Relaxed point defects in ZnZr8N4 (I4/m)

Each is one defect in a periodic cell, named by the atoms that it adds and removes. Nearby atoms may have rearranged, and its site needn't be the most stable one. Unless it was free, the lattice is the bulk crystal's, which may come from another functional.

One interstitial Ga atom (GaN20Zn5Zr40), relaxed in r2SCAN with the lattice free:
66
Lattice="0.0404 -11.3354 -0.0007 -5.7112 -5.6458 8.2373 -22.9264 0.0842 16.4751" pbc="T T T"
Zr -1.625 -9.276 1.516
Zr -1.772 -6.11 1.523
N -2.034 -3.881 1.501
Zr -2.082 -1.597 1.521
Zr -3.908 -7.774 3.147
Zr -3.522 -3.967 3.142
Zr -3.863 -10.862 3.176
N -3.631 -1.736 3.181
Zr -6.15 -9.465 4.824
N -3.868 -9.291 4.824
Zn -5.814 -6.73 4.811
Zn -5.591 -4.534 4.829
Zr -5.255 -1.799 4.825
Zr -7.502 -11.738 6.471
N -7.778 -9.529 6.466
Zr -7.88 -7.294 6.504
Zr -7.497 -3.494 6.498
N -7.451 -13.348 8.128
Zr -9.326 -9.666 8.129
Zr -6.156 -9.442 8.116
N -9.365 -7.381 8.143
Zn -5.703 -5.63 8.126
Zr -9.637 -5.153 8.119
Zr -9.782 -1.985 8.134
N -9.623 -14.903 9.752
Zn -11.414 -11.28 9.814
N -13.204 -7.656 9.754
Zr -10.961 -7.471 9.765
Zr -11.907 -3.75 9.765
Zr -13.598 -12.945 11.377
N -15.425 -9.17 11.411
Zr -13.206 -9.139 11.386
Zr -13.254 -6.049 11.414
N -13.526 -3.84 11.418
N -15.064 -13.03 13.062
Zr -15.349 -10.798 13.062
Zr -15.52 -7.615 13.057
N -13.248 -7.619 13.062
Zr -15.087 -3.973 13.058
Zr -16.674 -13.115 14.712
Zr -17.616 -9.4 14.712
N -15.427 -9.164 14.709
Ga -17.166 -5.589 14.725
N -18.905 -2.016 14.71
Zr -18.798 -14.883 16.371
Zr -18.942 -11.716 16.356
N -19.213 -9.487 16.382
Zr -22.424 -7.426 16.354
Zr -19.254 -7.201 16.367
N -21.129 -3.519 16.365
Zr -21.203 -13.282 17.99
Zr -20.786 -9.625 17.996
N -20.835 -7.341 17.975
Zr -21.096 -5.111 17.998
Zr -23.327 -15.049 19.648
Zn -22.877 -11.237 19.59
N -24.617 -7.656 19.649
Zr -22.428 -7.423 19.648
N -24.938 -15.131 21.299
Zr -24.956 -12.853 21.295
Zr -24.523 -9.211 21.295
Zr -24.694 -6.028 21.301
N -26.513 -12.985 22.941
Zr -26.79 -10.775 22.946
Zr -26.409 -15.219 22.981
Zr -26.837 -7.683 22.971
